Relaxed surfaces of CaYGaO4 (Pnma)

Miller indices refer to the conventional cell with roughly a = 11.3 Å, b = 6.6 Å, c = 5.3 Å. A slab's termination, or an adsorbate's site, needn't be the most stable one. Unless it was free, the lattice is the bulk crystal's, which may come from another functional.

A (121) slab (16 Ca, 16 Ga, 64 O and 16 Y atoms), relaxed in r2SCAN:
112
Lattice="12.439 0 0 4.4899 11.6916 0 0 0 26.0944" pbc="T T F"
O 5.021 4.311 7.712
O 8.496 0.392 8.042
O 4.788 1.381 8.316
O 11.15 2.461 8.322
O 13.516 8.552 8.524
O 7.669 9.208 8.528
Y 8.937 10.991 8.69
Ga 9.879 1.261 8.846
Ca 6.982 1.864 8.83
Ca 3.28 8.058 8.834
O 10.603 9.759 8.764
Ga 4.331 3.076 8.866
Ca 9.463 7.815 8.901
Ca 13.186 2.179 9.011
Y 6.273 5.341 9.029
Ga 12.996 6.919 9.008
O 4.614 9.95 8.992
O 14.493 5.993 9.279
O 11.311 6.434 9.335
O 8.465 5.695 9.376
O 5.381 7.233 9.41
Ga 6.111 8.991 9.422
Y 12.611 10.361 9.428
Y 10.411 4.255 9.68
O 8.914 2.671 9.789
O 2.761 2.963 9.815
O 5.775 3.533 10.155
O 14.619 11.657 10.237
O 12.404 3.743 10.545
O 7.049 0.391 10.584
O 8.561 11.265 10.785
O 0.613 0.974 10.923
Y 16.481 10.686 11
Y 1.988 4.735 11.102
O 15.552 8.547 11.108
Ga 8.432 6.132 11.238
O 9.048 7.881 11.217
O 6.116 9.283 11.298
O 12.546 9.192 11.531
Ca 2.799 1.357 11.639
Ca 8.894 1.387 11.641
Ga 5.627 0.202 11.655
Ca 11.197 7.234 11.715
Ca 4.931 7.296 11.73
O 9.934 5.184 11.8
Ga 12.418 2.443 11.911
O 6.81 5.868 12.013
O 13.366 6.473 12.065
Ga 14.051 8.219 12.053
O 3.913 5.103 12.196
Y 8.064 9.611 12.313
Y 5.849 3.734 12.361
O 4.954 1.729 12.475
O 10.819 2.238 12.724
O 1.528 3.012 12.772
O 10.097 10.644 13.032
O 7.863 3.04 13.062
O 16.431 10.672 13.323
O 7.14 11.446 13.37
O 8.516 0.264 13.62
Y 12.111 9.95 13.733
Y 9.896 4.073 13.782
O 14.047 8.581 13.898
Ga 3.909 5.465 14.042
O 4.594 7.211 14.03
O 11.15 7.817 14.081
Ga 5.542 11.241 14.183
O 8.026 8.5 14.295
Ga 7.843 1.791 14.44
Ca 13.029 6.388 14.365
Ca 6.763 6.45 14.38
Ca 4.576 0.606 14.453
Ca 10.671 0.636 14.456
O 5.413 4.492 14.564
O 11.843 4.401 14.796
O 8.911 5.803 14.877
Ga 9.528 7.553 14.857
O 2.407 5.137 14.986
Y 3.533 8.95 14.993
Y 1.479 2.998 15.094
O 0.418 1.018 15.171
O 9.399 2.419 15.31
O 6.42 1.602 15.51
O 5.556 9.941 15.55
O 3.34 2.027 15.857
O 12.184 10.151 15.94
O 15.199 10.721 16.28
O 9.046 11.013 16.305
Y 7.549 9.429 16.414
Y 5.349 3.323 16.666
Ga 11.849 4.693 16.673
O 12.578 6.452 16.684
O 9.495 7.989 16.719
O 6.649 7.25 16.76
O 3.467 7.691 16.816
O 13.346 3.734 17.102
Ga 4.963 6.765 17.086
Y 11.687 8.343 17.066
Ca 4.773 11.505 17.083
Ga 3.591 0.732 17.248
Ca 8.496 5.869 17.194
Ga 13.629 10.608 17.228
Ca 6.488 0.129 17.265
O 7.356 3.925 17.331
Ca 2.241 5.626 17.261
Y 9.023 2.693 17.405
O 10.291 4.476 17.567
O 4.444 5.132 17.571
O 8.681 0.612 17.778
O 6.81 11.224 17.773
O 4.974 1.601 18.052
O 12.939 9.373 18.382

A (121) slab (16 Ca, 16 Ga, 64 O and 16 Y atoms), relaxed in r2SCAN with the first 47 atoms held:
112
Lattice="12.439 0 0 4.4899 11.6916 0 0 0 25.8248" pbc="T T F"
O 16.477 10.586 11.024
Y 13.317 2.735 11.116
Y 15.535 8.577 11.132
O 14.573 6.478 11.232
Ga 7.349 4.153 11.303
O 8.013 5.897 11.307
O 5.081 7.279 11.276
O 11.524 7.193 11.626
Ga 9.065 9.92 11.623
Ca 3.975 5.182 11.725
Ca 10.194 5.182 11.725
Ca 6.219 11.027 11.725
Ca 12.439 11.027 11.725
Ga 11.323 0.443 11.828
O 8.864 3.17 11.825
O 12.375 4.466 12.143
Ga 13.039 6.21 12.147
O 2.868 3.085 12.174
O 5.815 3.885 12.218
Y 4.853 1.786 12.318
Y 7.071 7.628 12.334
O 8.401 11.468 12.427
O 12.839 1.073 12.744
O 9.79 0.257 12.762
O 6.843 0.987 13.094
O 9.055 8.712 13.063
O 15.498 8.626 13.412
O 6.108 9.442 13.394
O 11.987 9.922 13.73
Y 8.827 2.071 13.822
Y 11.045 7.913 13.839
O 10.083 5.814 13.939
Ga 2.859 3.489 14.01
O 3.523 5.233 14.014
O 13.03 6.615 13.983
O 7.034 6.529 14.332
Ga 4.575 9.256 14.329
Ca 5.704 4.517 14.431
Ca 11.924 4.517 14.431
Ca 7.949 10.363 14.431
Ca 14.169 10.363 14.431
O 4.375 2.506 14.531
Ga 11.323 11.47 14.534
O 7.885 3.802 14.849
O 10.817 2.42 14.88
O 1.326 3.221 14.924
Ga 8.549 5.546 14.853
O 3.831 2.33 7.716
O 12.008 10.066 8.157
O 5.636 9.895 8.333
O 10.175 0.389 8.424
O 6.618 7.035 8.537
O 8.389 11.127 8.53
O 12.437 6.565 8.579
Y 7.601 9.11 8.649
Y 5.238 3.401 8.812
Ca 14.634 6.021 8.899
O 9.473 7.86 8.854
Ca 16.81 11.573 8.909
Ga 3.293 1.106 8.951
Ga 11.92 4.918 8.99
Ca 8.443 5.896 8.962
Ga 13.427 10.871 8.971
Ca 10.518 11.56 8.952
O 3.485 7.859 9.055
O 13.406 4.003 9.311
O 10.252 4.44 9.381
O 4.319 5.191 9.447
Ga 5.05 6.989 9.381
O 7.392 3.703 9.459
Y 11.482 8.367 9.459
Y 9.382 2.227 9.661
O 7.959 0.623 9.916
O 1.758 0.988 9.952
O 4.841 1.712 10.138
O 13.646 9.597 10.387
O 11.316 1.806 10.596
O 10.589 10.108 10.731
O 7.508 9.257 10.862
Y 14.984 6.959 14.942
Y 12.826 1.075 14.989
O 16.346 10.739 15.259
O 8.388 0.382 15.437
O 9.888 11.288 15.596
O 4.543 7.953 15.684
O 2.287 0.111 15.858
O 11.177 7.974 16.307
O 14.204 8.816 16.28
O 8.007 9.072 16.34
Y 6.537 7.467 16.417
Y 4.298 1.378 16.599
Ga 10.811 2.667 16.737
O 8.534 5.949 16.746
O 11.489 4.508 16.824
O 5.639 5.306 16.844
O 2.425 5.773 16.882
O 12.339 1.776 17.136
Ga 3.93 4.858 17.132
Ga 12.65 8.787 17.131
Ca 13.691 3.607 17.184
Ca 7.428 3.841 17.151
Ca 3.776 9.564 17.153
Ga 7.005 10.521 17.249
Y 10.525 6.236 17.337
Ca 9.841 9.912 17.338
O 6.329 1.916 17.353
Y 7.984 0.706 17.488
O 9.244 2.494 17.646
O 3.444 3.193 17.551
O 5.8 9.29 17.835
O 12.071 10.267 17.975
O 8.382 11.386 18.077

A (301) slab (16 Ca, 16 Ga, 64 O and 16 Y atoms), relaxed in r2SCAN:
112
Lattice="6.5596 0 0 0 19.5001 0 0 0 27.4904" pbc="T T F"
O 1.64 14.95 7.79
O 1.64 18.251 7.796
O 0.244 8.584 8.538
O 3.036 8.584 8.538
O 3.355 11.809 8.52
O 6.485 11.809 8.52
Ga 1.64 16.604 8.487
Ga 1.64 7.496 8.713
Y 1.64 10.507 8.685
Y 1.64 0.482 8.953
O 4.92 2.727 8.96
O 4.92 5.835 8.951
Ca 0.078 13.995 9.051
Ca 3.202 13.995 9.051
Ca 3.36 4.334 9.202
Ca 6.479 4.334 9.202
O 1.64 5.853 9.356
O 1.64 2.665 9.513
Y 4.92 7.863 9.545
Ga 4.92 11.524 9.455
O 0.17 16.389 9.779
O 3.11 16.389 9.779
O 3.525 0.046 9.94
O 6.314 0.046 9.94
Y 4.92 17.657 9.876
Ga 4.92 1.335 10.046
O 4.92 13.227 10.411
O 4.92 10.074 10.578
O 1.64 13.809 10.705
O 1.64 10.651 10.839
Ga 1.64 3.022 11.368
O 3.461 7.443 11.481
O 6.379 7.443 11.481
O 0.22 4.229 11.554
O 3.06 4.229 11.554
Y 1.64 15.918 11.586
Ga 1.64 12.298 11.709
Y 1.64 6.116 11.77
O 4.92 1.619 11.889
O 4.92 17.922 12.009
Ca 3.292 9.736 12.143
Ca 6.547 9.736 12.143
Ca 3.301 0.065 12.342
Ca 6.539 0.065 12.342
O 1.64 1.597 12.491
Ga 4.92 7.204 12.641
Y 4.92 13.332 12.601
O 1.64 17.924 12.607
Y 4.92 3.666 12.756
O 3.484 15.272 12.811
O 6.355 15.272 12.811
O 0.208 12.061 12.901
O 3.071 12.061 12.901
Ga 4.92 16.442 13.053
O 4.92 8.844 13.552
O 4.92 5.735 13.703
O 1.64 9.469 13.787
O 1.64 6.36 13.938
Ga 1.64 18.262 14.437
O 3.488 3.143 14.589
O 6.351 3.143 14.589
Y 1.64 11.538 14.734
O 0.204 19.433 14.679
O 3.075 19.433 14.679
Ga 1.64 8 14.849
Y 1.64 1.872 14.889
O 4.92 16.78 14.884
O 4.92 13.607 14.999
Ca 0.021 15.139 15.149
Ca 3.259 15.139 15.149
Ca 0.012 5.468 15.348
Ca 3.268 5.468 15.348
O 1.64 16.782 15.482
O 1.64 13.585 15.601
Y 4.92 9.088 15.72
Ga 4.92 2.906 15.782
O 3.5 10.975 15.936
O 6.34 10.975 15.936
Y 4.92 18.786 15.904
O 0.181 7.761 16.009
O 3.099 7.761 16.009
Ga 4.92 12.182 16.122
O 4.92 4.553 16.651
O 4.92 1.395 16.785
O 1.64 5.13 16.912
O 1.64 1.977 17.08
Ga 1.64 13.869 17.444
O 0.246 15.158 17.55
O 3.034 15.158 17.55
Y 1.64 17.047 17.615
O 3.45 18.315 17.712
O 6.39 18.315 17.712
Y 1.64 7.341 17.946
Ga 1.64 3.68 18.035
O 4.92 12.539 17.977
O 4.92 9.351 18.134
Ca 0.08 10.87 18.289
Ca 3.199 10.87 18.289
Ca 3.357 1.209 18.439
Ca 6.482 1.209 18.439
O 1.64 9.369 18.539
O 1.64 12.477 18.531
Y 4.92 14.722 18.537
Y 4.92 4.697 18.805
Ga 4.92 7.708 18.777
O 0.075 3.395 18.97
O 3.205 3.395 18.97
O 3.524 6.62 18.953
O 6.316 6.62 18.953
Ga 4.92 18.1 19.003
O 4.92 0.254 19.7
O 4.92 16.453 19.694

A (010) slab (8 Ca, 8 Ga, 32 O and 8 Y atoms), relaxed in r2SCAN:
56
Lattice="5.2844 0 0 0 11.3547 0 0 0 28.4192" pbc="T T F"
O 1.227 3.922 7.949
Ca 2.272 6.011 7.871
O 1.941 8.48 8.262
O 1.861 0.497 9.122
Ga 2.463 10.074 9.13
O 3.643 4.616 9.166
Y 2.443 2.579 9.326
Ga 0.163 4.523 9.327
O 4.26 10.055 9.262
O 0.887 6.209 9.515
Y 0.159 8.301 9.64
Ca 0.043 0.142 10.616
O 1.096 3.657 10.74
O 1.473 9.571 10.802
Ca 2.599 5.605 11.047
O 3.815 2.048 11.076
O 4.032 7.537 11.239
Ga 2.957 1.082 12.447
O 3.789 10.779 12.422
O 1.149 1.155 12.473
O 1.48 6.817 12.621
Y 2.666 8.867 12.557
Y 5.268 3.13 12.656
O 4.152 5.046 12.652
Ga 4.96 6.727 12.651
O 3.826 1.881 13.941
O 4.09 7.602 14.055
Ca 0.009 11.281 14.06
Ca 2.651 5.751 14.359
O 1.448 9.43 14.365
O 1.184 3.797 14.478
O 1.51 0.632 15.768
Y 2.625 2.548 15.763
O 4.122 10.215 15.798
Ga 2.317 10.305 15.769
O 3.791 4.522 15.947
Y 0.024 8.165 15.863
Ga 0.315 4.596 15.972
O 1.147 6.253 15.997
O 1.389 9.495 17.18
O 1.173 3.629 17.343
Ca 5.242 0.072 17.372
O 4.116 7.461 17.617
O 3.738 2.02 17.679
Ca 2.685 5.535 17.803
Y 2.801 8.731 18.78
O 3.529 10.823 18.904
Ga 2.805 1.154 19.092
Y 5.085 3.099 19.094
O 1.617 6.977 19.158
O 1 1.061 19.254
O 4.503 5.18 19.297
Ga 5.105 6.958 19.289
O 4.583 8.552 20.157
O 3.869 1.756 20.47
Ca 4.915 11.021 20.549
